Relaxed structures from a DFT study of an O vacancy near the interface of amorphous Al2O3 on amorphous InGaZnO4

They can include metastable forms and reference structures, such as a clean host or a free molecule. Learned potentials proposed many of the starting structures, and made any amorphous part.

A periodic cell (Al52Ga20In20O157Zn20), relaxed in r2SCAN:
269
Lattice="11 0 0 0 11 0 0 0 25.6374" pbc="T T T"
O 7.59 9.491 0.206
O 0.302 9.924 0.218
Ga 8.297 3.776 0.318
In 2.572 3.954 0.491
O 5.687 7.171 0.602
Zn 7.031 0.277 0.748
Zn 3.591 0.545 0.716
In 9.427 9.107 1.043
Ga 5.689 5.297 1.073
O 8.954 5.356 1.089
In 3.576 7.52 1.092
O 1.397 7.731 1.138
O 5.86 3.249 1.159
In 10.945 6.16 1.204
O 3.835 5.39 1.307
O 3.094 2.217 1.643
O 9.096 2.683 1.591
O 3.334 9.816 1.602
O 0.408 0.978 1.733
Zn 10.995 2.903 1.651
Zn 1.456 9.656 1.853
O 0.934 4.484 2.168
O 5.791 0.307 2.341
O 8.742 10.67 2.376
O 9.613 7.576 2.529
Ga 5.752 2.142 2.56
O 6.374 5.57 2.849
Zn 8.419 5.851 2.957
Ga 10.319 0.333 3.056
O 4.272 7.703 3.092
Ga 2.807 2.051 3.437
Zn 8.818 2.917 3.488
O 0.341 9.752 3.474
In 4.23 9.893 3.512
O 0.987 6.735 3.68
O 7.131 2.125 3.785
O 4.557 2.722 3.871
Zn 4.945 4.735 3.959
Ga 1.293 4.895 3.968
Ga 10.681 8.009 3.988
In 7.326 10.948 4.093
O 2.864 0.388 4.165
O 9.351 4.577 4.244
Zn 2.813 7.141 4.246
O 1.581 3.029 4.342
In 6.003 7.337 4.304
O 10.059 1.501 4.444
O 5.989 9.404 4.464
O 3.159 5.221 4.554
O 7.918 6.912 4.959
Zn 1.537 10.218 5.02
O 2.893 8.853 5.105
O 8.735 10.067 5.396
Ga 5.671 2.465 5.476
O 6.134 4.266 5.511
Zn 0.054 2.999 5.621
O 10.635 8.166 5.796
O 6.53 0.923 5.887
O 0.801 4.941 5.887
In 8.242 5.007 5.944
O 5.033 6.843 6.14
In 9.702 0.569 6.418
In 2.738 4.105 6.384
O 4.078 2.373 6.544
In 8.608 8.266 6.558
O 0.757 10.78 6.716
Zn 0.231 6.546 6.759
In 3.808 8.297 6.913
Zn 2.653 0.971 7.001
O 9.666 2.655 6.997
O 1.427 2.551 7.127
O 4.075 10.443 7.246
Zn 5.602 5.403 7.375
O 9.341 6.336 7.379
O 1.7 7.684 7.619
In 6.267 10.869 7.616
O 7.368 4.465 7.784
O 6.959 8.873 7.75
Ga 0.726 9.281 7.837
O 8.358 0.45 8.087
O 3.949 4.531 8.05
In 8.019 2.577 8.451
Ga 4.326 2.725 8.494
O 5.997 1.887 8.576
O 10.048 9.054 8.638
In 0.192 3.046 8.743
Zn 8.476 5.553 9.009
O 4.131 8.378 9.03
O 3.181 1.248 9.082
Ga 3.736 10.298 9.108
O 5.91 6.099 9.313
O 1.858 9.825 9.291
O 9.39 3.841 9.59
Zn 2.251 7.656 9.594
In 6.276 8.153 9.585
O 10.742 1.256 9.794
O 5.452 10.503 9.915
In 9.2 10.862 9.932
O 1.689 3.847 9.962
Zn 1.472 0.538 10.088
Ga 9.971 7.903 10.156
O 8.317 7.033 10.301
O 4.559 3.351 10.386
Ga 4.708 5.237 10.383
O 0.51 6.957 10.389
Zn 5.993 1.47 10.535
O 7.951 1.511 10.603
O 3.221 6.389 10.77
Ga 2.858 2.922 11.127
O 9.79 9.375 11.341
In 9.255 2.83 11.528
In 1.239 5.323 11.493
O 2.134 1.333 11.71
O 3.169 9.223 11.788
Zn 4.764 10.338 11.842
Zn 7.506 6.245 12.008
Ga 4.197 7.527 11.971
O 5.422 5.881 12.109
O 5.755 8.61 12.143
O 10.951 3.727 12.153
O 5.182 1.153 12.281
O 8.075 4.43 12.414
O 2.814 4.159 12.474
O 10.072 1.228 12.928
Ga 0.936 1.259 13.096
Ga 9.761 8.885 13.109
O 8.214 7.763 13.275
Ga 2.2 9.118 13.343
Zn 3.968 5.242 13.425
O 3.303 7.231 13.548
O 0.532 8.221 13.461
O 0.75 5.545 13.671
Ga 6.129 1.258 13.777
Ga 6.639 8.592 13.812
Al 0.134 3.947 13.884
O 1.478 10.744 13.982
O 7.614 2.276 14.085
Al 8.039 4.014 14.089
O 6.482 10.405 14.305
O 1.096 2.574 14.358
O 9.511 9.904 14.605
Al 0.687 6.92 14.67
O 9.624 3.858 14.85
In 9.343 1.023 14.901
O 7.425 5.447 14.998
O 3.091 9.192 15.079
O 5.757 7.635 15.266
O 4.176 5.654 15.357
Al 3.661 7.502 15.367
O 5.383 1.421 15.517
O 10.216 7.178 15.585
Al 1.963 10.41 15.713
O 2.009 6.733 15.788
O 3.11 3.39 15.888
Al 5.849 5.723 15.873
Al 8.648 6.445 16.014
Al 9.853 8.93 16.05
Al 6.292 10.968 16.016
Al 1.442 2.501 16.134
Al 2.481 5.024 16.182
O 7.986 0.237 16.409
O 2.286 0.979 16.352
O 0.75 4.244 16.399
O 8.216 8.193 16.372
O 0.472 9.629 16.423
O 10.589 1.87 16.465
Al 4.608 2.725 16.487
Al 9.933 3.582 16.715
O 5.806 4.059 16.688
O 5.534 9.69 16.884
Al 6.554 8.19 16.979
O 8.946 5.112 17.156
O 8.137 2.773 17.251
O 3.978 7.625 17.319
O 6.681 6.358 17.369
Al 7.328 4.275 17.605
O 2.739 10.116 17.701
Al 7.992 1.168 17.908
O 2.641 5.193 17.936
Al 4.19 9.258 17.921
O 4.305 1.928 18.005
O 1.574 2.529 18.148
Al 0.99 9.554 18.142
Al 2.65 1.013 18.212
Al 2.774 6.857 18.406
O 6.503 0.512 18.622
O 10.323 3.475 18.558
Al 1.176 4.3 18.577
O 1.404 7.916 18.594
O 10.218 9.07 18.637
O 6.804 8.458 18.745
Al 10.944 1.787 18.773
O 0.907 0.183 18.886
O 9.389 0.827 18.885
O 0.129 5.727 18.861
Al 7.242 6.741 19.177
O 7.494 4.701 19.318
Al 9.492 5.009 19.263
Al 10.718 7.401 19.305
O 8.971 6.787 19.363
Al 5.133 1.46 19.528
O 4.59 9.291 19.67
Al 9.518 10.277 19.728
Al 6.412 9.912 19.837
O 3.375 0.798 19.934
O 3.493 6.745 20.015
O 1.864 4.263 20.35
O 5.973 6.341 20.348
O 0.485 1.89 20.535
O 6.03 2.758 20.465
O 8.018 10.163 20.544
Al 1.009 0.171 20.787
Al 6.169 4.578 20.797
Al 4.896 7.714 20.815
O 5.625 0.304 20.894
O 2.057 9.707 20.85
O 9.808 4.676 20.981
O 0.135 7.426 21.026
Al 3.766 10.363 21.022
Al 2.969 5.451 21.083
O 10.47 10.36 21.151
Al 1.335 3.021 21.503
O 6.265 8.73 21.475
O 4.398 4.524 21.614
Al 6.636 1.623 21.847
Al 1.673 8.152 21.803
Al 0.101 5.755 21.864
O 3.662 8.342 22.02
O 1.886 6.291 22.196
Al 7.622 9.603 22.18
O 8.29 2.327 22.266
O 7.205 4.843 22.296
Al 8.88 4.185 22.416
O 2.72 2.443 22.501
O 1.056 0.416 22.59
O 0.509 4.009 22.673
O 3.907 10.94 22.791
Al 4.169 3.35 22.922
Al 10.636 10.229 22.934
O 7.011 0.089 23.033
O 9.088 9.07 23.029
O 5.634 2.381 23.131
O 9.804 5.929 23.113
Al 2.514 0.86 23.346
O 0.78 8.823 23.293
O 5.042 6.46 23.465
Al 4.168 7.927 23.648
Al 6.583 5.767 23.692
Al 9.296 7.449 23.791
Al 5.381 10.839 23.79
Al 8.737 1.734 23.896
O 10.026 0.543 24.204
O 9.337 3.548 24.202
O 7.586 7.165 24.187
O 5.384 9.126 24.259
Al 0.114 3.968 24.357
O 4.075 3.486 24.679
O 2.849 8.037 24.769
O 2.188 0.562 25.003
Al 5.734 2.651 25.026
Al 1.063 8.381 25.032
O 6.693 4.611 25.067
O 7.525 1.966 25.187
O 0.997 5.19 25.229
O 10.279 7.665 25.248
Al 6.582 8.229 25.211
O 5.224 0.828 25.255
O 0.614 2.6 25.346
Al 0.477 0.763 25.516

A periodic cell (Al52Ga20In20O157Zn20, charge +2), relaxed in r2SCAN:
269
Lattice="11 0 0 0 11 0 0 0 25.6374" pbc="T T T"
O 7.559 9.47 0.209
O 0.271 9.9 0.216
Ga 8.293 3.753 0.32
In 2.568 3.938 0.507
O 5.69 7.165 0.647
Zn 6.959 0.25 0.685
Zn 3.544 0.557 0.705
In 9.4 9.063 1.023
Ga 5.678 5.285 1.083
O 8.958 5.331 1.1
In 3.567 7.503 1.077
O 1.382 7.71 1.141
O 5.835 3.23 1.179
In 10.945 6.128 1.203
O 3.825 5.378 1.329
O 9.085 2.659 1.606
Zn 10.988 2.875 1.629
O 3.342 9.816 1.6
O 0.418 0.951 1.706
O 3.062 2.209 1.688
Zn 1.462 9.648 1.812
O 0.935 4.435 2.223
O 5.823 0.298 2.362
O 8.768 10.596 2.406
O 9.629 7.548 2.542
Ga 5.8 2.134 2.587
O 6.378 5.542 2.881
Ga 10.348 0.286 3.018
Zn 8.438 5.812 2.962
O 4.28 7.694 3.091
Ga 2.823 2.044 3.486
Zn 8.883 2.882 3.516
O 0.394 9.732 3.473
In 4.255 9.877 3.494
O 1.021 6.702 3.722
O 7.168 2.117 3.829
O 4.591 2.695 3.914
Zn 4.987 4.694 3.995
Ga 1.327 4.863 4.002
Ga 10.732 8 3.961
In 7.337 10.913 4.059
O 2.918 0.377 4.195
O 9.381 4.576 4.239
Zn 2.841 7.131 4.245
In 6.012 7.305 4.29
O 10.151 1.464 4.396
O 1.661 3.013 4.516
O 6.008 9.367 4.463
O 3.208 5.209 4.588
O 7.9 6.846 5.011
Zn 1.574 10.219 5.007
O 2.916 8.84 5.125
O 8.72 10.064 5.42
Ga 5.696 2.416 5.508
O 6.151 4.221 5.609
Zn 0.103 3.075 5.801
O 10.663 8.201 5.773
O 6.527 0.858 5.882
O 0.877 4.961 5.944
In 8.305 4.907 5.972
O 5.059 6.839 6.163
In 9.709 0.615 6.318
In 2.809 4.093 6.408
In 8.63 8.23 6.505
O 4.093 2.347 6.625
O 9.439 2.729 6.712
Zn 0.286 6.594 6.716
O 0.833 10.847 6.723
In 3.856 8.31 6.914
Zn 2.682 0.963 7.104
O 4.138 10.413 7.292
O 1.446 2.642 7.365
Zn 5.663 5.402 7.385
O 9.419 6.346 7.356
O 1.735 7.726 7.61
In 6.38 10.835 7.622
O 7.072 8.851 7.788
Ga 0.805 9.344 7.835
O 7.449 4.494 7.875
O 8.514 0.473 8.077
O 3.987 4.519 8.131
In 8.157 2.599 8.435
O 6.122 1.869 8.57
Ga 4.439 2.693 8.562
O 10.135 9.135 8.638
Zn 8.646 5.561 8.989
O 4.153 8.338 9.074
O 3.327 1.179 9.168
In 0.574 3.089 9.168
Ga 3.879 10.252 9.163
O 5.883 6.154 9.285
O 1.942 9.793 9.321
O 9.639 3.843 9.562
Zn 2.256 7.655 9.569
In 6.293 8.171 9.601
O 5.702 10.386 9.793
O 10.985 1.234 9.891
In 9.4 10.94 9.897
Ga 9.972 7.953 10.095
Zn 1.692 0.449 10.237
O 8.325 7.089 10.197
Ga 4.643 5.237 10.252
O 0.465 6.936 10.299
O 4.703 3.371 10.381
Zn 6.184 1.27 10.485
O 8.111 1.557 10.523
O 2.022 3.783 10.521
O 3.127 6.345 10.806
O 9.77 9.407 11.292
Ga 3.343 2.694 11.508
In 1.165 5.419 11.545
In 9.245 2.939 11.575
O 2.209 1.282 11.853
Zn 7.429 6.301 11.866
Ga 4.207 7.516 11.918
O 5.87 8.465 11.915
O 3.314 9.284 11.853
O 5.382 5.883 11.997
O 5.087 1.181 12.06
O 10.853 3.942 12.275
O 8.068 4.555 12.294
Zn 4.991 10.291 12.275
O 9.997 1.286 12.877
Ga 0.867 1.222 13.106
O 4.088 3.395 13.107
Ga 9.757 8.881 13.057
O 8.246 7.729 13.173
O 0.538 8.151 13.323
Ga 2.193 9.143 13.303
Zn 4.123 5.255 13.466
O 3.376 7.178 13.518
Ga 5.464 2.192 13.562
O 1.113 5.483 13.684
Ga 6.649 8.45 13.736
O 7.242 2.53 13.891
Al 7.942 4.138 13.978
O 6.176 10.206 13.989
O 1.35 10.681 13.968
Al 0.163 4.01 14.062
O 1.14 2.573 14.255
O 9.482 9.924 14.524
Al 0.715 6.91 14.607
O 9.496 3.804 14.749
In 9.18 1.083 14.8
O 7.355 5.527 14.933
O 3.066 9.201 15.009
O 5.734 7.627 15.219
O 5.13 1.493 15.291
O 4.131 5.682 15.413
O 10.169 7.138 15.422
Al 3.652 7.52 15.359
Al 6.061 10.99 15.572
Al 1.921 10.387 15.707
O 1.977 6.81 15.789
O 3.025 3.426 15.907
Al 5.813 5.75 15.898
Al 9.848 8.907 15.936
O 0.626 4.275 16.043
Al 8.591 6.456 15.981
O 7.718 0.335 16.137
Al 1.394 2.507 16.06
Al 2.401 5.061 16.127
O 2.218 0.981 16.298
O 10.523 1.876 16.329
O 8.219 8.225 16.305
O 0.434 9.579 16.386
Al 4.528 2.753 16.456
Al 9.831 3.556 16.643
O 5.771 4.067 16.672
O 5.493 9.783 16.739
Al 6.545 8.288 16.907
O 8.882 5.096 17.078
O 8.092 2.737 17.182
O 6.677 6.428 17.326
O 3.965 7.665 17.289
Al 7.297 4.228 17.587
O 2.692 10.112 17.629
Al 7.87 1.099 17.755
O 2.494 5.213 17.885
Al 4.191 9.318 17.852
O 4.269 1.913 17.951
O 1.49 2.57 18.052
Al 0.94 9.541 18.12
Al 2.589 1.029 18.158
Al 2.741 6.876 18.361
O 10.269 3.479 18.478
O 6.463 0.509 18.635
O 1.364 7.911 18.582
O 10.192 9.065 18.641
O 9.322 0.766 18.704
Al 10.868 1.779 18.71
Al 1.143 4.293 18.68
O 6.766 8.527 18.677
O 0.874 0.199 18.825
O 0.075 5.709 18.873
Al 7.198 6.792 19.116
O 7.467 4.688 19.28
Al 9.429 5.006 19.252
O 8.925 6.792 19.316
Al 10.679 7.401 19.301
Al 5.095 1.48 19.495
O 4.545 9.32 19.62
Al 9.462 10.286 19.684
Al 6.371 9.955 19.811
O 3.31 0.835 19.887
O 3.464 6.721 19.963
O 5.949 6.362 20.299
O 1.863 4.232 20.363
O 0.438 1.91 20.465
O 5.981 2.775 20.451
O 7.975 10.198 20.532
Al 0.977 0.185 20.738
Al 6.142 4.598 20.78
Al 4.849 7.733 20.754
O 2.036 9.724 20.834
O 5.548 0.325 20.88
O 9.77 4.667 20.962
O 0.092 7.43 21.021
Al 3.738 10.416 20.974
Al 2.948 5.459 21.078
O 10.431 10.39 21.103
O 6.217 8.745 21.429
Al 1.296 2.986 21.509
O 4.379 4.552 21.625
Al 6.589 1.633 21.835
Al 0.06 5.753 21.85
Al 1.645 8.155 21.783
O 3.62 8.276 21.998
O 1.839 6.279 22.176
Al 7.58 9.602 22.155
O 8.253 2.327 22.261
O 7.174 4.849 22.286
Al 8.85 4.18 22.409
O 1.013 0.461 22.543
O 2.7 2.445 22.501
O 0.461 3.987 22.661
O 3.863 10.919 22.77
Al 4.144 3.364 22.927
Al 10.6 10.235 22.889
O 6.961 0.083 23.014
O 9.054 9.063 22.997
O 5.605 2.389 23.134
O 9.77 5.915 23.102
Al 2.479 0.851 23.323
O 0.757 8.845 23.274
O 5.013 6.431 23.553
Al 4.133 7.901 23.631
Al 6.564 5.748 23.703
Al 9.266 7.444 23.768
Al 5.334 10.818 23.771
Al 8.705 1.722 23.885
O 9.998 0.528 24.185
O 9.31 3.533 24.209
O 7.564 7.153 24.188
O 5.349 9.106 24.25
Al 0.092 3.943 24.351
O 4.053 3.471 24.694
O 2.817 8.027 24.764
O 2.157 0.534 24.981
Al 5.712 2.642 25.027
Al 1.034 8.372 25.012
O 6.684 4.594 25.089
O 7.499 1.946 25.19
O 0.983 5.149 25.25
O 10.261 7.64 25.23
Al 6.547 8.208 25.203
O 5.19 0.809 25.25
O 0.591 2.575 25.338
Al 0.445 0.738 25.488

A periodic cell (Al52Ga20In20O157Zn20, charge +1, net moment 1 μB), relaxed in r2SCAN:
269
Lattice="11 0 0 0 11 0 0 0 25.6374" pbc="T T T"
O 7.581 9.481 0.222
O 0.287 9.917 0.241
Ga 8.302 3.758 0.314
In 2.579 3.95 0.491
O 5.705 7.184 0.646
Zn 6.958 0.255 0.682
Zn 3.56 0.539 0.679
Ga 5.697 5.301 1.075
O 8.968 5.335 1.095
In 3.582 7.512 1.079
O 1.397 7.719 1.136
In 9.418 9.089 1.05
O 5.861 3.233 1.173
In 10.951 6.146 1.172
O 3.843 5.385 1.319
O 3.096 2.204 1.639
O 9.091 2.668 1.607
Zn 10.995 2.898 1.64
O 3.346 9.812 1.595
O 0.417 0.974 1.742
Zn 1.469 9.641 1.845
O 0.933 4.478 2.184
O 5.825 0.285 2.351
O 9.643 7.549 2.54
O 8.793 10.607 2.454
Ga 5.794 2.119 2.568
O 6.393 5.562 2.866
Zn 8.445 5.822 2.952
Ga 10.366 0.309 3.078
O 4.293 7.7 3.094
Ga 2.842 2.025 3.432
Zn 8.844 2.889 3.502
O 0.397 9.735 3.5
In 4.272 9.883 3.487
O 1.04 6.722 3.723
O 7.157 2.091 3.82
O 4.593 2.687 3.888
Zn 4.984 4.697 3.966
Ga 1.34 4.88 3.973
Ga 10.726 7.992 3.982
In 7.368 10.918 4.117
O 2.907 0.364 4.163
O 9.348 4.556 4.263
Zn 2.86 7.132 4.268
In 6.021 7.322 4.3
O 1.64 3.014 4.362
O 10.104 1.474 4.479
O 6.016 9.389 4.476
O 3.207 5.203 4.571
O 7.924 6.906 4.995
Zn 1.596 10.202 5.037
O 2.95 8.841 5.136
Ga 5.721 2.424 5.492
O 6.168 4.234 5.527
O 8.757 10.054 5.463
Zn 0.114 2.958 5.639
O 10.652 8.137 5.789
O 6.597 0.897 5.941
O 0.847 4.902 5.905
In 8.249 5 5.953
O 5.079 6.836 6.159
In 2.796 4.043 6.372
In 9.754 0.545 6.456
O 4.147 2.324 6.584
In 8.649 8.241 6.584
Zn 0.275 6.528 6.728
O 0.808 10.749 6.734
In 3.867 8.296 6.936
O 9.723 2.624 7.025
Zn 2.742 0.926 7.085
O 1.495 2.506 7.153
O 4.139 10.403 7.322
Zn 5.635 5.397 7.404
O 9.385 6.311 7.38
O 1.736 7.669 7.614
In 6.334 10.825 7.663
O 7.407 4.448 7.8
O 7.035 8.822 7.816
Ga 0.799 9.276 7.875
O 3.99 4.506 8.032
O 8.422 0.42 8.122
In 8.07 2.561 8.482
Ga 4.4 2.709 8.54
O 6.065 1.87 8.64
O 10.111 9.063 8.642
In 0.249 3.048 8.753
Zn 8.52 5.544 9.013
O 4.179 8.324 9.048
O 3.3 1.177 9.132
Ga 3.856 10.228 9.228
O 1.937 9.766 9.334
O 5.935 6.091 9.35
O 9.444 3.839 9.598
Zn 2.274 7.6 9.576
O 10.885 1.191 9.661
In 6.282 8.148 9.654
O 5.673 10.387 9.847
O 1.696 3.885 9.978
In 9.321 10.908 9.952
Zn 1.594 0.501 10.096
Ga 9.998 7.913 10.149
O 8.33 7.076 10.238
O 4.533 3.379 10.38
Ga 4.703 5.234 10.395
O 0.51 6.946 10.384
Zn 6.103 1.292 10.554
O 8.06 1.525 10.576
O 3.228 6.393 10.777
Ga 2.854 2.942 11.149
O 9.756 9.39 11.314
In 9.271 2.89 11.582
In 1.251 5.338 11.56
O 2.12 1.361 11.701
O 3.406 9.341 11.829
Zn 7.511 6.291 11.946
Ga 4.226 7.473 12.001
O 5.908 8.389 11.952
O 5.423 5.803 12.13
O 5.222 1.221 12.233
O 10.989 3.718 12.225
O 8.127 4.526 12.354
Zn 5.014 10.322 12.36
O 2.837 4.175 12.495
O 10.033 1.197 12.855
Ga 0.9 1.254 13.064
Ga 9.798 8.934 13.107
O 8.313 7.726 13.23
Ga 2.287 9.126 13.309
O 0.549 8.271 13.412
Zn 4.289 4.813 13.472
O 3.244 7.343 13.515
O 0.713 5.605 13.643
Ga 5.708 2.237 13.659
Ga 6.701 8.43 13.758
O 1.496 10.739 13.916
O 7.529 2.422 13.979
Al 0.184 3.987 13.998
Al 8.037 4.122 14.039
O 6.237 10.178 14.027
O 1.099 2.531 14.321
Al 0.682 6.981 14.644
O 9.492 9.953 14.587
In 9.226 1.1 14.814
O 9.585 3.828 14.809
O 7.428 5.518 14.971
O 3.128 9.243 15.088
O 5.753 7.609 15.221
O 5.245 1.487 15.346
O 4.162 5.667 15.288
Al 3.653 7.519 15.315
O 10.21 7.216 15.574
Al 6.136 10.963 15.609
Al 1.956 10.436 15.656
O 2.004 6.777 15.762
O 3.089 3.417 15.852
Al 5.834 5.755 15.853
Al 8.631 6.492 16.028
Al 9.855 8.968 16.032
Al 1.429 2.508 16.089
O 0.707 4.263 16.14
Al 2.445 5.049 16.113
O 7.777 0.32 16.191
O 2.276 0.993 16.321
O 8.204 8.252 16.325
O 10.556 1.875 16.424
O 0.484 9.646 16.375
Al 4.58 2.752 16.457
Al 9.895 3.583 16.664
O 5.787 4.09 16.671
O 5.529 9.773 16.766
Al 6.542 8.266 16.922
O 8.931 5.12 17.124
O 8.109 2.772 17.208
O 6.696 6.409 17.327
O 3.994 7.652 17.281
Al 7.315 4.274 17.582
O 2.739 10.145 17.699
Al 7.894 1.129 17.771
Al 4.211 9.308 17.846
O 2.567 5.209 17.877
O 4.302 1.945 17.967
O 1.546 2.57 18.072
Al 0.996 9.57 18.095
Al 2.635 1.036 18.171
Al 2.765 6.878 18.347
O 10.317 3.499 18.497
O 6.486 0.522 18.65
Al 1.177 4.303 18.639
O 1.393 7.931 18.56
O 10.206 9.081 18.574
O 9.335 0.788 18.731
Al 10.893 1.783 18.669
O 6.768 8.508 18.695
O 0.884 0.203 18.833
O 0.122 5.732 18.864
Al 7.22 6.783 19.126
Al 9.467 5.029 19.224
O 7.478 4.72 19.288
O 8.954 6.814 19.305
Al 10.711 7.421 19.27
Al 5.125 1.496 19.501
O 4.569 9.33 19.629
Al 9.489 10.289 19.663
Al 6.392 9.961 19.803
O 3.343 0.862 19.905
O 3.478 6.74 19.96
O 1.879 4.247 20.35
O 5.967 6.376 20.319
O 0.451 1.915 20.457
O 6.009 2.79 20.458
O 8.002 10.177 20.518
Al 0.986 0.196 20.728
Al 6.165 4.612 20.779
Al 4.866 7.75 20.752
O 2.061 9.742 20.841
O 5.579 0.337 20.892
O 9.781 4.702 20.948
O 0.117 7.457 20.999
Al 3.759 10.434 20.968
Al 2.962 5.471 21.066
O 10.451 10.375 21.091
Al 1.306 3 21.486
O 6.228 8.759 21.451
O 4.393 4.563 21.624
Al 6.615 1.649 21.831
Al 0.072 5.775 21.827
Al 1.666 8.169 21.776
O 3.634 8.277 22.003
Al 7.603 9.611 22.146
O 1.847 6.287 22.166
O 8.278 2.339 22.257
O 7.197 4.857 22.29
Al 8.878 4.193 22.398
O 1.016 0.467 22.538
O 2.704 2.458 22.5
O 0.454 3.986 22.645
O 3.876 10.931 22.769
Al 4.156 3.369 22.916
Al 10.617 10.243 22.881
O 6.996 0.097 23.015
O 9.072 9.077 22.998
O 5.621 2.395 23.13
O 9.794 5.938 23.095
Al 2.482 0.859 23.314
O 0.773 8.854 23.276
O 5.033 6.444 23.567
Al 4.154 7.915 23.633
Al 6.585 5.761 23.701
Al 9.287 7.46 23.77
Al 5.358 10.832 23.753
Al 8.72 1.727 23.88
O 10.013 0.535 24.192
O 9.323 3.546 24.209
O 7.586 7.164 24.193
Al 0.107 3.946 24.339
O 5.371 9.124 24.25
O 4.07 3.483 24.683
O 2.838 8.046 24.766
O 2.157 0.54 24.973
Al 5.724 2.651 25.022
Al 1.054 8.395 25.016
O 6.698 4.608 25.087
O 5.208 0.816 25.238
O 7.513 1.955 25.184
O 1.002 5.161 25.22
O 10.275 7.665 25.235
Al 6.568 8.223 25.203
O 0.598 2.586 25.348
Al 0.453 0.75 25.508
